Relaxed structures from a DFT study of interstitial F in amorphous In-Ga-Zn oxide (In:Ga:Zn = 3:1:2)

They can include metastable forms and reference structures, such as a clean host or a free molecule. Learned potentials proposed many of the starting structures, and made any amorphous part.

A periodic cell (FGa12In36O96Zn24, charge -1), relaxed in r2SCAN:
169
Lattice="12.9333 0 0 0 12.9333 0 0 0 12.9333" pbc="T T T"
O 4.79 8.493 0.021
O 7.222 6.826 0.164
O 7.977 4.145 0.307
Ga 1.125 4.926 0.496
O 6.986 10.605 0.599
O 7.625 0.728 0.651
Zn 3.307 2.511 0.685
In 6.114 4.856 0.783
O 10.278 2.947 0.925
O 12.257 5.044 1.011
O 4.372 5.778 1.085
Zn 11.216 6.689 1.125
In 8.816 11.482 1.131
O 10.658 12.59 1.05
O 0.156 0.58 1.287
O 1.8 6.555 1.307
Zn 8.428 7.78 1.35
O 12.14 8.454 1.328
Ga 12.64 11.722 1.307
In 1.311 8.679 1.398
Zn 5.844 9.246 1.428
O 2.019 3.726 1.568
O 9.607 9.479 1.575
O 1.579 10.973 1.932
In 3.557 11.809 2.01
O 3.081 0.983 2.09
In 10.848 1.405 2.243
In 8.919 4.266 2.211
O 9.584 6.397 2.155
O 5.548 12.614 2.167
Ga 7.25 1.02 2.489
Ga 11.104 9.31 2.643
In 3.164 5.365 2.709
O 7.085 8.385 2.702
O 8.736 2.174 2.837
O 4.688 10.09 2.837
O 6.894 4.882 2.868
O 12.077 10.826 2.88
In 1.202 1.326 3.007
O 8.075 12.242 3.041
O 12.486 2.521 3.137
In 12.534 4.551 3.255
O 1.676 8.64 3.449
Zn 4.193 1.854 3.494
O 6.086 1.876 3.624
O 10.419 4.342 3.725
O 12.158 6.603 3.716
In 6.225 11.308 3.73
O 4.241 6.83 3.822
O 4.151 3.859 3.895
In 6.375 6.74 3.852
O 10.616 0.555 4.143
O 1.506 5.236 4.08
Zn 8.378 8.871 4.121
In 0.985 10.709 4.117
O 10.367 8.755 4.219
In 10.171 6.4 4.301
In 3.682 8.803 4.297
O 0.598 12.769 4.54
O 2.508 1.811 4.636
Zn 9.427 2.576 4.637
In 6.234 3.647 4.765
O 8.273 7.038 4.853
In 0.797 7.255 4.946
O 3.02 10.729 4.874
In 9.109 12.191 4.914
O 7.747 10.422 5.057
In 2.52 3.802 5.354
O 5.53 8.42 5.436
O 5.501 12.257 5.472
O 0.213 9.455 5.646
O 8.291 0.935 5.714
O 8.194 3.746 5.671
O 6.142 5.586 5.676
Zn 11.193 9.668 5.682
Zn 1.845 0.523 5.933
In 11.788 0.714 5.857
O 10.833 2.658 6.045
O 2.565 7.625 6.06
O 10.74 11.536 6.091
O 0.622 3.632 6.249
Ga 4.071 11.389 6.24
In 4.442 6.63 6.299
O 10.309 5.9 6.424
O 5.569 2.624 6.553
In 8.088 5.669 6.648
In 6.519 0.795 6.761
In 11.806 4.462 6.849
O 3.553 4.797 6.822
In 6.802 9.302 6.829
O 12.875 6.567 6.877
O 2.837 12.362 7.133
O 0.384 0.864 7.296
In 9.257 2.588 7.446
O 3.046 2.243 7.469
O 4.775 10.266 7.547
O 7.684 7.532 7.65
O 11.135 9.23 7.585
Zn 0.263 9.686 7.599
Zn 11.155 7.291 7.672
F 10.637 0.556 7.793
Zn 1.137 2.634 7.785
Ga 4.499 3.468 7.83
Zn 1.612 6.97 7.804
O 7.616 10.675 8.122
O 4.518 7.465 8.248
In 10.651 11.259 8.198
Ga 3.562 0.684 8.311
O 7.834 1.43 8.32
O 5.288 0.098 8.404
O 8.58 4.431 8.382
O 11.118 3.373 8.642
O 5.491 4.783 8.73
O 1.542 8.789 8.784
In 3.566 9.21 8.897
O 12.722 11.109 8.919
Zn 0.506 12.881 9.068
O 2.424 5.88 9.166
O 10.068 6.877 9.248
In 5.963 11.224 9.245
Ga 4.273 6.005 9.356
Ga 8.316 7.412 9.365
Zn 10.225 4.873 9.527
O 1.013 3.306 9.578
O 2.306 0.546 9.654
Zn 7.139 4.305 9.7
O 4.247 2.718 9.79
O 12.408 5.77 9.816
O 9.716 11.943 9.838
Zn 12.092 2.543 10.099
In 8.188 0.747 10.159
Ga 1.087 5.096 10.161
O 5.039 9.637 10.352
Zn 2.473 2.458 10.456
O 7.495 6.131 10.458
O 7.885 8.781 10.528
Zn 8.478 10.572 10.598
O 2.552 10.804 10.557
O 12.498 0.675 10.745
In 0.726 9.865 10.687
Zn 11.361 6.999 10.792
O 11.954 8.833 10.837
O 7.143 2.655 10.857
O 7.092 12.01 10.86
O 4.617 6.564 11.046
Ga 5.362 2.389 11.247
O 9.681 1.355 11.437
O 4.967 0.611 11.546
O 10.142 4.723 11.472
In 6.239 7.855 11.478
In 3.064 12.677 11.451
In 10.876 12.549 11.646
O 1.889 5.273 11.822
O 12.681 3.175 11.949
Zn 3.719 9.797 11.955
Zn 8.662 5.844 12.089
O 2.298 1.57 12.202
O 9.613 10.886 12.174
O 10.252 7.303 12.437
O 2.007 8.696 12.353
Zn 0.383 1.43 12.483
O 12.466 11.021 12.516
In 3.277 6.858 12.6
In 10.919 9.333 12.558
Zn 8.513 2.345 12.658
Ga 11.228 3.928 12.68
O 4.976 3.175 12.892
O 3.973 11.482 12.931
In 6.053 12.345 12.863

A periodic cell (FGa12In36O96Zn24, charge -1), relaxed in HSE06:
169
Lattice="12.9333 0 0 0 12.9333 0 0 0 12.9333" pbc="T T T"
O 4.826 8.501 0.002
O 3.993 11.488 0.007
O 7.229 6.802 0.16
O 7.969 4.126 0.329
Ga 1.144 4.964 0.506
O 7.001 10.633 0.616
O 7.608 0.735 0.666
Zn 3.297 2.508 0.676
In 6.114 4.835 0.803
O 10.285 2.95 0.937
O 12.274 5.051 1.008
O 4.386 5.782 1.076
Zn 11.224 6.697 1.118
In 8.828 11.482 1.149
O 10.648 12.605 1.078
O 0.162 0.573 1.293
O 1.825 6.574 1.315
Zn 8.444 7.759 1.344
O 12.156 8.459 1.341
Ga 12.606 11.737 1.32
In 1.321 8.69 1.407
Zn 5.856 9.261 1.431
O 2.046 3.758 1.55
O 9.621 9.485 1.587
O 1.601 10.972 1.953
In 3.565 11.811 2.003
O 3.07 0.979 2.105
O 9.598 6.378 2.15
In 8.923 4.255 2.22
O 5.541 12.617 2.185
In 10.84 1.416 2.264
Ga 7.251 1.025 2.5
In 3.177 5.373 2.701
O 7.094 8.358 2.688
Ga 11.114 9.31 2.651
O 8.743 2.173 2.845
O 4.705 10.098 2.85
O 6.902 4.881 2.871
O 12.092 10.819 2.884
In 1.191 1.301 3.02
O 8.074 12.247 3.045
O 12.499 2.526 3.111
In 12.528 4.549 3.244
O 1.69 8.634 3.449
Zn 4.179 1.873 3.494
O 6.08 1.907 3.602
O 10.423 4.341 3.727
O 12.158 6.587 3.732
In 6.223 11.328 3.738
In 6.385 6.732 3.846
O 4.257 6.834 3.808
O 4.147 3.873 3.898
O 1.502 5.234 4.054
Zn 8.383 8.864 4.104
In 1.009 10.71 4.111
O 10.621 0.558 4.164
O 10.375 8.753 4.22
In 10.175 6.391 4.293
In 3.695 8.799 4.288
O 0.607 12.76 4.544
O 2.483 1.838 4.634
Zn 9.396 2.541 4.665
In 6.228 3.646 4.773
O 8.284 7.024 4.841
In 0.798 7.255 4.935
O 3.027 10.705 4.886
In 9.104 12.187 4.912
O 7.743 10.416 5.035
In 2.498 3.822 5.333
O 5.53 8.404 5.434
O 5.504 12.26 5.475
O 0.221 9.468 5.627
O 8.26 0.914 5.686
O 8.185 3.743 5.691
O 6.149 5.584 5.665
Zn 11.205 9.685 5.675
Zn 1.842 0.541 5.936
In 11.771 0.703 5.885
O 2.565 7.597 6.039
O 10.813 2.643 6.071
O 10.714 11.539 6.102
Ga 4.074 11.393 6.235
O 0.62 3.673 6.267
In 4.441 6.616 6.273
O 10.309 5.89 6.417
O 5.581 2.617 6.557
In 8.091 5.677 6.634
In 6.525 0.794 6.769
In 11.79 4.456 6.839
O 3.562 4.785 6.79
In 6.797 9.293 6.809
O 12.869 6.585 6.864
O 2.857 12.385 7.119
O 0.384 0.881 7.289
O 3.051 2.241 7.476
In 9.247 2.64 7.469
O 4.767 10.257 7.525
O 7.681 7.528 7.638
O 11.152 9.236 7.578
Zn 0.279 9.688 7.581
Zn 11.147 7.295 7.662
F 10.686 0.525 7.83
Zn 1.149 2.65 7.781
Ga 4.493 3.462 7.812
Zn 1.612 6.966 7.786
O 7.584 10.658 8.095
O 4.503 7.434 8.218
In 10.67 11.245 8.207
Ga 3.576 0.688 8.318
O 7.883 1.404 8.303
O 5.298 0.087 8.396
O 8.571 4.46 8.383
O 11.107 3.396 8.64
O 5.452 4.762 8.751
O 1.569 8.805 8.774
In 3.587 9.18 8.856
O 12.736 11.107 8.904
O 2.403 5.863 9.149
Zn 0.51 12.885 9.065
O 10.058 6.902 9.249
In 5.96 11.21 9.228
Ga 4.246 5.999 9.348
Ga 8.298 7.411 9.358
Zn 10.238 4.899 9.545
O 1.009 3.31 9.583
O 2.32 0.531 9.653
Zn 7.122 4.306 9.692
O 4.249 2.677 9.789
O 12.393 5.773 9.841
O 9.718 11.897 9.839
In 8.176 0.729 10.149
Zn 12.087 2.544 10.098
Ga 1.073 5.1 10.167
O 4.99 9.667 10.316
Zn 2.468 2.441 10.444
O 7.488 6.13 10.455
O 7.832 8.779 10.509
Zn 8.461 10.563 10.64
O 2.508 10.838 10.62
O 12.478 0.662 10.742
In 0.732 9.877 10.661
O 7.135 2.64 10.837
Zn 11.356 7.038 10.785
O 7.078 12.008 10.842
O 11.98 8.855 10.864
O 4.588 6.603 11.02
Ga 5.361 2.378 11.248
O 9.651 1.314 11.439
O 10.141 4.723 11.492
In 6.243 7.817 11.487
In 3.073 12.682 11.464
O 4.97 0.608 11.574
In 10.862 12.537 11.636
O 1.871 5.312 11.821
O 12.654 3.157 11.942
Zn 3.723 9.806 11.952
Zn 8.653 5.82 12.091
O 2.291 1.559 12.197
O 9.617 10.883 12.195
O 10.262 7.335 12.443
O 2.037 8.692 12.385
Zn 0.376 1.421 12.479
O 12.437 11.034 12.541
In 3.291 6.875 12.609
In 10.942 9.349 12.577
Zn 8.509 2.331 12.663
Ga 11.233 3.929 12.694
O 4.973 3.182 12.882
In 6.059 12.351 12.877

A periodic cell (Ga12In36O96Zn24), relaxed in r2SCAN:
168
Lattice="12.9333 0 0 0 12.9333 0 0 0 12.9333" pbc="T T T"
O 3.959 11.48 0
O 4.768 8.482 0.057
O 7.205 6.811 0.193
O 7.955 4.108 0.331
Ga 1.108 4.915 0.511
O 6.966 10.596 0.571
O 7.619 0.712 0.664
Zn 3.294 2.523 0.655
In 6.098 4.835 0.785
O 10.277 2.948 0.95
O 12.24 5.029 1.028
O 10.641 12.581 1.017
O 4.345 5.731 1.09
Zn 11.209 6.69 1.148
In 8.794 11.477 1.109
O 0.13 0.587 1.283
O 1.787 6.541 1.318
O 12.123 8.457 1.332
Ga 12.647 11.716 1.297
Zn 8.416 7.775 1.37
In 1.291 8.669 1.401
Zn 5.833 9.26 1.444
O 1.982 3.692 1.582
O 9.6 9.48 1.551
O 1.581 10.982 1.931
In 3.556 11.821 2.007
O 3.083 0.995 2.063
In 10.831 1.374 2.237
In 8.904 4.252 2.243
O 9.57 6.384 2.173
O 5.547 12.616 2.176
Ga 7.235 0.988 2.513
Ga 11.088 9.329 2.64
In 3.143 5.362 2.728
O 7.082 8.405 2.724
O 8.735 2.145 2.839
O 6.881 4.884 2.889
O 4.673 10.1 2.854
O 12.082 10.833 2.875
In 1.209 1.362 2.969
O 8.057 12.195 3.042
O 12.442 2.475 3.215
In 12.498 4.525 3.262
O 1.662 8.638 3.449
Zn 4.179 1.864 3.477
O 6.069 1.907 3.602
O 12.13 6.602 3.707
O 10.4 4.325 3.778
O 4.228 6.836 3.825
In 6.209 11.301 3.752
O 4.125 3.864 3.916
In 6.362 6.751 3.855
O 10.606 0.405 4.079
O 1.47 5.216 4.085
Zn 8.367 8.886 4.15
In 0.999 10.711 4.097
O 10.354 8.828 4.239
In 10.158 6.398 4.312
In 3.668 8.809 4.307
O 0.623 12.776 4.532
O 2.497 1.804 4.617
Zn 9.341 2.49 4.662
In 6.196 3.658 4.773
O 8.269 7.049 4.869
In 0.773 7.241 4.934
O 3.001 10.721 4.914
In 9.082 12.158 4.948
O 7.736 10.422 5.118
In 2.478 3.782 5.362
O 5.514 8.428 5.453
O 5.478 12.248 5.485
O 8.181 0.929 5.566
O 0.193 9.501 5.637
In 11.851 0.67 5.699
O 8.174 3.763 5.696
O 6.119 5.596 5.685
Zn 11.195 9.788 5.673
Zn 1.854 0.541 5.955
O 10.739 2.479 6.099
O 2.53 7.625 6.05
O 0.548 3.527 6.198
In 4.411 6.638 6.296
Ga 4.047 11.4 6.272
O 10.709 11.677 6.296
O 10.286 5.84 6.43
O 5.579 2.643 6.597
In 6.501 0.79 6.745
In 8.051 5.725 6.652
In 11.753 4.374 6.803
O 3.51 4.805 6.813
O 12.87 6.513 6.859
In 6.769 9.31 6.87
O 2.841 12.404 7.169
O 0.257 0.813 7.317
O 2.98 2.239 7.413
In 9.118 2.75 7.439
O 11.137 9.144 7.523
Zn 0.33 9.671 7.567
O 4.772 10.285 7.581
Zn 11.172 7.21 7.673
O 7.652 7.549 7.683
Zn 1.067 2.577 7.778
Ga 4.44 3.476 7.821
Zn 1.601 6.951 7.792
O 8.018 1.242 8.212
O 4.473 7.471 8.246
O 7.63 10.62 8.217
In 10.646 10.983 8.33
O 5.306 0.124 8.407
Ga 3.578 0.748 8.358
O 8.506 4.513 8.417
O 11.038 3.352 8.633
O 5.395 4.762 8.793
O 1.542 8.759 8.79
In 3.561 9.223 8.938
O 12.736 11.037 8.925
Zn 0.493 12.82 9.074
O 2.376 5.862 9.174
O 10.05 6.883 9.247
In 5.947 11.251 9.27
Ga 4.215 6.032 9.374
Ga 8.303 7.431 9.393
O 0.961 3.297 9.554
Zn 10.223 4.888 9.551
O 2.268 0.522 9.65
O 4.184 2.575 9.7
Zn 7.068 4.374 9.739
O 12.355 5.745 9.844
O 9.773 12.039 9.773
Zn 12.043 2.542 10.102
In 8.158 0.807 10.159
Ga 1.045 5.082 10.173
Zn 2.401 2.433 10.446
O 5.05 9.649 10.382
O 7.463 6.163 10.491
O 7.914 8.789 10.581
Zn 8.458 10.61 10.551
O 2.546 10.771 10.557
O 12.476 0.67 10.727
In 0.717 9.823 10.706
O 7.083 2.652 10.759
Zn 11.338 7.019 10.795
O 11.883 8.87 10.79
O 7.109 12.05 10.854
O 4.585 6.613 11.047
Ga 5.317 2.356 11.187
O 9.664 1.379 11.439
In 3.036 12.656 11.448
O 4.946 0.582 11.522
O 10.092 4.7 11.486
In 6.234 7.876 11.508
In 10.862 12.564 11.65
O 1.862 5.251 11.829
O 12.643 3.167 11.937
Zn 3.71 9.784 11.979
Zn 8.646 5.846 12.114
O 9.597 10.901 12.125
O 2.275 1.56 12.191
O 10.252 7.291 12.45
O 1.979 8.681 12.354
Zn 0.359 1.428 12.472
O 12.465 11.002 12.515
In 3.262 6.843 12.617
In 10.886 9.336 12.552
Zn 8.539 2.32 12.721
Ga 11.205 3.931 12.686
O 4.936 3.189 12.806
In 6.04 12.346 12.859
